Relaxed surfaces of Hf6N4Mg29Bi (P2/m)

Miller indices refer to the conventional cell with roughly a = 5.5 Å, b = 3.2 Å, c = 92.1 Å, beta = 90.0°. A slab's termination, or an adsorbate's site, needn't be the most stable one. Unless it was free, the lattice is the bulk crystal's, which may come from another functional.

A (001) slab with OH added as an adsorbate (4 Bi, 1 H, 24 Hf, 116 Mg, 16 N and 1 O atoms), relaxed in RPBE with the first 152 atoms held:
162
Lattice="3.2494 5.6024 0 -3.2494 5.6024 0 0 0 106.874" pbc="T T F"
Bi 0 1.867 6.282
Bi 0 7.469 6.282
Mg -1.625 4.679 6.419
Mg 1.625 4.679 6.419
Mg 0 5.572 9.039
Mg -1.625 8.396 8.988
Mg 1.625 8.396 8.988
Mg 0 11.174 9.039
Mg 0 1.866 11.611
Mg -1.625 4.669 11.636
Mg 1.625 4.669 11.636
Mg 0 7.469 11.611
Mg 0 0.002 14.249
Mg -1.625 2.801 14.24
Mg 1.625 2.801 14.24
Mg 0 5.604 14.249
Mg 0 1.881 16.858
Mg -1.625 4.682 16.862
Mg 1.625 4.682 16.862
Mg 0 7.483 16.858
Mg 0 0.007 19.462
Mg -1.625 2.809 19.463
Mg 1.625 2.809 19.463
Mg 0 5.609 19.462
Mg 0 1.881 22.063
Mg -1.625 4.68 22.065
Mg 1.625 4.68 22.065
Mg 0 7.484 22.063
Hf 0 0.004 24.617
Hf -1.625 2.804 24.615
Hf 1.625 2.804 24.615
Hf 0 5.606 24.617
N 0 3.739 25.937
N -1.625 6.54 25.938
N 1.625 6.54 25.938
N 0 9.342 25.937
Hf 0 1.871 27.221
Hf -1.625 4.672 27.222
Hf 1.625 4.672 27.222
Hf 0 7.473 27.221
N 0 0.002 28.529
N -1.625 2.803 28.528
N 1.625 2.803 28.528
N 0 5.605 28.529
Hf 0 3.738 29.91
Hf -1.625 6.539 29.908
Hf 1.625 6.539 29.908
Hf 0 9.341 29.91
Hf 0 1.864 32.421
Hf -1.625 4.666 32.422
Hf 1.625 4.666 32.422
Hf 0 7.467 32.421
N 0 5.6 33.802
N -1.625 8.401 33.802
N 1.625 8.401 33.802
N 0 11.203 33.802
Hf 0 3.732 35.109
Hf -1.625 6.533 35.108
Hf 1.625 6.533 35.108
Hf 0 9.334 35.109
N 0 1.863 36.393
N -1.625 4.665 36.393
N 1.625 4.665 36.393
N 0 7.466 36.393
Hf 0 5.598 37.713
Hf -1.625 8.401 37.715
Hf 1.625 8.401 37.715
Hf 0 11.201 37.713
Mg 0 3.721 40.267
Mg -1.625 6.525 40.265
Mg 1.625 6.525 40.265
Mg 0 9.324 40.267
Mg 0 5.596 42.868
Mg -1.625 8.396 42.868
Mg 1.625 8.396 42.868
Mg 0 11.198 42.868
Mg 0 3.721 45.473
Mg -1.625 6.523 45.468
Mg 1.625 6.523 45.468
Mg 0 9.324 45.473
Mg -1.625 2.801 48.091
Mg 1.625 2.801 48.091
Mg 0 5.601 48.081
Mg 0 11.203 48.081
Mg 0 3.736 50.719
Mg -1.625 6.536 50.695
Mg 1.625 6.536 50.695
Mg 0 9.339 50.719
Mg 0 0.041 53.336
Mg 0 5.644 53.336
Mg -1.625 8.399 53.312
Mg 1.625 8.399 53.312
Bi 0 3.795 56.08
Mg -1.625 6.595 56.072
Mg 1.625 6.595 56.072
Bi 0 9.397 56.08
Mg 0 1.937 58.81
Mg -1.625 4.787 58.837
Mg 1.625 4.787 58.837
Mg 0 7.539 58.81
Mg 0 3.84 61.428
Mg 0 9.442 61.428
Mg -1.625 6.644 61.451
Mg 1.625 6.644 61.451
Mg 0 1.969 64.066
Mg -1.625 4.77 64.059
Mg 1.625 4.77 64.059
Mg 0 7.572 64.066
Mg 0 3.845 66.681
Mg -1.625 6.647 66.683
Mg 1.625 6.647 66.683
Mg 0 9.447 66.681
Mg 0 1.972 69.302
Mg -1.625 4.773 69.302
Mg 1.625 4.773 69.302
Mg 0 7.574 69.302
Mg 0 3.847 71.92
Mg -1.625 6.649 71.921
Mg 1.625 6.649 71.921
Mg 0 9.45 71.92
Mg 0 1.972 74.541
Mg -1.625 4.774 74.539
Mg 1.625 4.774 74.539
Mg 0 7.575 74.541
Mg 0 3.848 77.158
Mg -1.625 6.649 77.159
Mg 1.625 6.649 77.159
Mg 0 9.45 77.158
Mg 0 1.973 79.776
Mg -1.625 4.774 79.775
Mg 1.625 4.774 79.775
Mg 0 7.576 79.776
Mg 0 3.849 82.393
Mg -1.625 6.649 82.394
Mg 1.625 6.649 82.394
Mg 0 9.451 82.393
Mg 0 1.974 85.014
Mg -1.625 4.775 85.013
Mg 1.625 4.775 85.013
Mg 0 7.576 85.014
Mg 0 3.849 87.631
Mg -1.625 6.651 87.632
Mg 1.625 6.651 87.632
Mg 0 9.452 87.631
Mg 0 1.976 90.253
Mg -1.625 4.776 90.25
Mg 1.625 4.776 90.25
Mg 0 7.579 90.253
Mg 0 3.852 92.868
Mg -1.625 6.653 92.875
Mg 1.625 6.653 92.875
Mg 0 9.454 92.868
Mg -0.015 1.987 95.452
Mg -1.625 4.762 95.45
Mg 1.625 4.778 95.466
Mg 0.015 7.589 95.452
Mg -1.624 6.651 97.952
Mg 0.01 3.854 98.149
Mg 1.625 6.635 98.147
Mg -0.009 9.457 98.149
O -1.624 2.913 99.144
H -1.624 2.913 100.118

A (001) slab with OH added as an adsorbate (4 Bi, 1 H, 24 Hf, 116 Mg, 16 N and 1 O atoms), relaxed in RPBE with the first 152 atoms held:
162
Lattice="3.2494 5.6024 0 -3.2494 5.6024 0 0 0 106.874" pbc="T T F"
Mg 0 3.851 6.235
Mg -1.625 6.652 6.235
Mg 1.625 6.652 6.235
Mg 0 9.453 6.235
Mg 0 1.98 8.885
Mg -1.625 4.78 8.886
Mg 1.625 4.78 8.886
Mg 0 7.582 8.885
Mg 0 3.852 11.506
Mg -1.625 6.653 11.499
Mg 1.625 6.653 11.499
Mg 0 9.454 11.506
Mg 0 1.976 14.121
Mg -1.625 4.776 14.124
Mg 1.625 4.776 14.124
Mg 0 7.579 14.121
Mg 0 3.849 16.743
Mg -1.625 6.651 16.742
Mg 1.625 6.651 16.742
Mg 0 9.452 16.743
Mg 0 1.974 19.36
Mg -1.625 4.775 19.361
Mg 1.625 4.775 19.361
Mg 0 7.576 19.36
Mg 0 3.849 21.981
Mg -1.625 6.649 21.98
Mg 1.625 6.649 21.98
Mg 0 9.451 21.981
Mg 0 1.973 24.598
Mg -1.625 4.774 24.599
Mg 1.625 4.774 24.599
Mg 0 7.576 24.598
Mg 0 3.848 27.216
Mg -1.625 6.649 27.215
Mg 1.625 6.649 27.215
Mg 0 9.45 27.216
Mg 0 1.972 29.833
Mg -1.625 4.774 29.835
Mg 1.625 4.774 29.835
Mg 0 7.575 29.833
Mg 0 3.847 32.454
Mg -1.625 6.649 32.453
Mg 1.625 6.649 32.453
Mg 0 9.45 32.454
Mg 0 1.972 35.072
Mg -1.625 4.773 35.072
Mg 1.625 4.773 35.072
Mg 0 7.574 35.072
Mg 0 3.845 37.693
Mg -1.625 6.647 37.691
Mg 1.625 6.647 37.691
Mg 0 9.447 37.693
Mg 0 1.969 40.308
Mg -1.625 4.77 40.315
Mg 1.625 4.77 40.315
Mg 0 7.572 40.308
Mg 0 3.84 42.946
Mg -1.625 6.644 42.923
Mg 1.625 6.644 42.923
Mg 0 9.442 42.946
Mg -1.625 4.787 45.537
Mg 1.625 4.787 45.537
Mg 0 1.937 45.564
Mg 0 7.539 45.564
Bi 0 3.795 48.294
Mg -1.625 6.595 48.302
Mg 1.625 6.595 48.302
Bi 0 9.397 48.294
Mg 0 0.041 51.038
Mg 0 5.644 51.038
Mg -1.625 8.399 51.062
Mg 1.625 8.399 51.062
Mg 0 3.736 53.655
Mg -1.625 6.536 53.679
Mg 1.625 6.536 53.679
Mg 0 9.339 53.655
Mg -1.625 2.801 56.283
Mg 1.625 2.801 56.283
Mg 0 5.601 56.293
Mg 0 11.203 56.293
Mg 0 3.721 58.901
Mg -1.625 6.523 58.906
Mg 1.625 6.523 58.906
Mg 0 9.324 58.901
Mg 0 5.596 61.506
Mg -1.625 8.396 61.506
Mg 1.625 8.396 61.506
Mg 0 11.198 61.506
Mg 0 3.721 64.107
Mg -1.625 6.525 64.109
Mg 1.625 6.525 64.109
Mg 0 9.324 64.107
Hf 0 5.598 66.661
Hf -1.625 8.401 66.659
Hf 1.625 8.401 66.659
Hf 0 11.201 66.661
N 0 1.863 67.981
N -1.625 4.665 67.981
N 1.625 4.665 67.981
N 0 7.466 67.981
Hf 0 3.732 69.265
Hf -1.625 6.533 69.266
Hf 1.625 6.533 69.266
Hf 0 9.334 69.265
N 0 5.6 70.572
N -1.625 8.401 70.572
N 1.625 8.401 70.572
N 0 11.203 70.572
Hf 0 1.864 71.953
Hf -1.625 4.666 71.952
Hf 1.625 4.666 71.952
Hf 0 7.467 71.953
Hf 0 3.738 74.464
Hf -1.625 6.539 74.466
Hf 1.625 6.539 74.466
Hf 0 9.341 74.464
N 0 0.002 75.845
N -1.625 2.803 75.846
N 1.625 2.803 75.846
N 0 5.605 75.845
Hf 0 1.871 77.153
Hf -1.625 4.672 77.152
Hf 1.625 4.672 77.152
Hf 0 7.473 77.153
N 0 3.739 78.437
N -1.625 6.54 78.436
N 1.625 6.54 78.436
N 0 9.342 78.437
Hf 0 0.004 79.757
Hf -1.625 2.804 79.759
Hf 1.625 2.804 79.759
Hf 0 5.606 79.757
Mg 0 1.881 82.311
Mg -1.625 4.68 82.309
Mg 1.625 4.68 82.309
Mg 0 7.484 82.311
Mg 0 0.007 84.912
Mg -1.625 2.809 84.911
Mg 1.625 2.809 84.911
Mg 0 5.609 84.912
Mg 0 1.881 87.516
Mg -1.625 4.682 87.512
Mg 1.625 4.682 87.512
Mg 0 7.483 87.516
Mg 0 0.002 90.125
Mg -1.625 2.801 90.134
Mg 1.625 2.801 90.134
Mg 0 5.604 90.125
Mg -1.625 4.669 92.738
Mg 1.625 4.669 92.738
Mg 0 1.866 92.763
Mg 0 7.469 92.763
Mg -1.594 2.837 95.334
Mg 1.594 2.837 95.334
Mg 0 5.592 95.348
Mg 0 11.148 95.293
Bi 0 1.582 97.852
Bi 0 7.687 97.863
Mg -1.551 4.665 98.157
Mg 1.551 4.665 98.157
O 0 4.635 99.415
H 0 3.949 100.104

A (001) slab (4 Bi, 24 Hf, 116 Mg and 16 N atoms), relaxed in RPBE with the first 152 atoms held:
160
Lattice="3.2494 5.6024 0 -3.2494 5.6024 0 0 0 106.874" pbc="T T F"
Mg 0 3.851 6.235
Mg -1.625 6.652 6.235
Mg 1.625 6.652 6.235
Mg 0 9.453 6.235
Mg 0 1.98 8.885
Mg -1.625 4.78 8.886
Mg 1.625 4.78 8.886
Mg 0 7.582 8.885
Mg 0 3.852 11.506
Mg -1.625 6.653 11.499
Mg 1.625 6.653 11.499
Mg 0 9.454 11.506
Mg 0 1.976 14.121
Mg -1.625 4.776 14.124
Mg 1.625 4.776 14.124
Mg 0 7.579 14.121
Mg 0 3.849 16.743
Mg -1.625 6.651 16.742
Mg 1.625 6.651 16.742
Mg 0 9.452 16.743
Mg 0 1.974 19.36
Mg -1.625 4.775 19.361
Mg 1.625 4.775 19.361
Mg 0 7.576 19.36
Mg 0 3.849 21.981
Mg -1.625 6.649 21.98
Mg 1.625 6.649 21.98
Mg 0 9.451 21.981
Mg 0 1.973 24.598
Mg -1.625 4.774 24.599
Mg 1.625 4.774 24.599
Mg 0 7.576 24.598
Mg 0 3.848 27.216
Mg -1.625 6.649 27.215
Mg 1.625 6.649 27.215
Mg 0 9.45 27.216
Mg 0 1.972 29.833
Mg -1.625 4.774 29.835
Mg 1.625 4.774 29.835
Mg 0 7.575 29.833
Mg 0 3.847 32.454
Mg -1.625 6.649 32.453
Mg 1.625 6.649 32.453
Mg 0 9.45 32.454
Mg 0 1.972 35.072
Mg -1.625 4.773 35.072
Mg 1.625 4.773 35.072
Mg 0 7.574 35.072
Mg 0 3.845 37.693
Mg -1.625 6.647 37.691
Mg 1.625 6.647 37.691
Mg 0 9.447 37.693
Mg 0 1.969 40.308
Mg -1.625 4.77 40.315
Mg 1.625 4.77 40.315
Mg 0 7.572 40.308
Mg 0 3.84 42.946
Mg -1.625 6.644 42.923
Mg 1.625 6.644 42.923
Mg 0 9.442 42.946
Mg -1.625 4.787 45.537
Mg 1.625 4.787 45.537
Mg 0 1.937 45.564
Mg 0 7.539 45.564
Bi 0 3.795 48.294
Mg -1.625 6.595 48.302
Mg 1.625 6.595 48.302
Bi 0 9.397 48.294
Mg 0 0.041 51.038
Mg 0 5.644 51.038
Mg -1.625 8.399 51.062
Mg 1.625 8.399 51.062
Mg 0 3.736 53.655
Mg -1.625 6.536 53.679
Mg 1.625 6.536 53.679
Mg 0 9.339 53.655
Mg -1.625 2.801 56.283
Mg 1.625 2.801 56.283
Mg 0 5.601 56.293
Mg 0 11.203 56.293
Mg 0 3.721 58.901
Mg -1.625 6.523 58.906
Mg 1.625 6.523 58.906
Mg 0 9.324 58.901
Mg 0 5.596 61.506
Mg -1.625 8.396 61.506
Mg 1.625 8.396 61.506
Mg 0 11.198 61.506
Mg 0 3.721 64.107
Mg -1.625 6.525 64.109
Mg 1.625 6.525 64.109
Mg 0 9.324 64.107
Hf 0 5.598 66.661
Hf -1.625 8.401 66.659
Hf 1.625 8.401 66.659
Hf 0 11.201 66.661
N 0 1.863 67.981
N -1.625 4.665 67.981
N 1.625 4.665 67.981
N 0 7.466 67.981
Hf 0 3.732 69.265
Hf -1.625 6.533 69.266
Hf 1.625 6.533 69.266
Hf 0 9.334 69.265
N 0 5.6 70.572
N -1.625 8.401 70.572
N 1.625 8.401 70.572
N 0 11.203 70.572
Hf 0 1.864 71.953
Hf -1.625 4.666 71.952
Hf 1.625 4.666 71.952
Hf 0 7.467 71.953
Hf 0 3.738 74.464
Hf -1.625 6.539 74.466
Hf 1.625 6.539 74.466
Hf 0 9.341 74.464
N 0 0.002 75.845
N -1.625 2.803 75.846
N 1.625 2.803 75.846
N 0 5.605 75.845
Hf 0 1.871 77.153
Hf -1.625 4.672 77.152
Hf 1.625 4.672 77.152
Hf 0 7.473 77.153
N 0 3.739 78.437
N -1.625 6.54 78.436
N 1.625 6.54 78.436
N 0 9.342 78.437
Hf 0 0.004 79.757
Hf -1.625 2.804 79.759
Hf 1.625 2.804 79.759
Hf 0 5.606 79.757
Mg 0 1.881 82.311
Mg -1.625 4.68 82.309
Mg 1.625 4.68 82.309
Mg 0 7.484 82.311
Mg 0 0.007 84.912
Mg -1.625 2.809 84.911
Mg 1.625 2.809 84.911
Mg 0 5.609 84.912
Mg 0 1.881 87.516
Mg -1.625 4.682 87.512
Mg 1.625 4.682 87.512
Mg 0 7.483 87.516
Mg 0 0.002 90.125
Mg -1.625 2.801 90.134
Mg 1.625 2.801 90.134
Mg 0 5.604 90.125
Mg -1.625 4.669 92.738
Mg 1.625 4.669 92.738
Mg 0 1.866 92.763
Mg 0 7.469 92.763
Mg 0 0.001 95.316
Mg 0 5.601 95.318
Mg -1.626 2.807 95.4
Mg 1.626 2.807 95.4
Mg -1.625 4.737 97.943
Mg 1.625 4.737 97.943
Bi 0 1.931 98.093
Bi 0 7.529 98.096
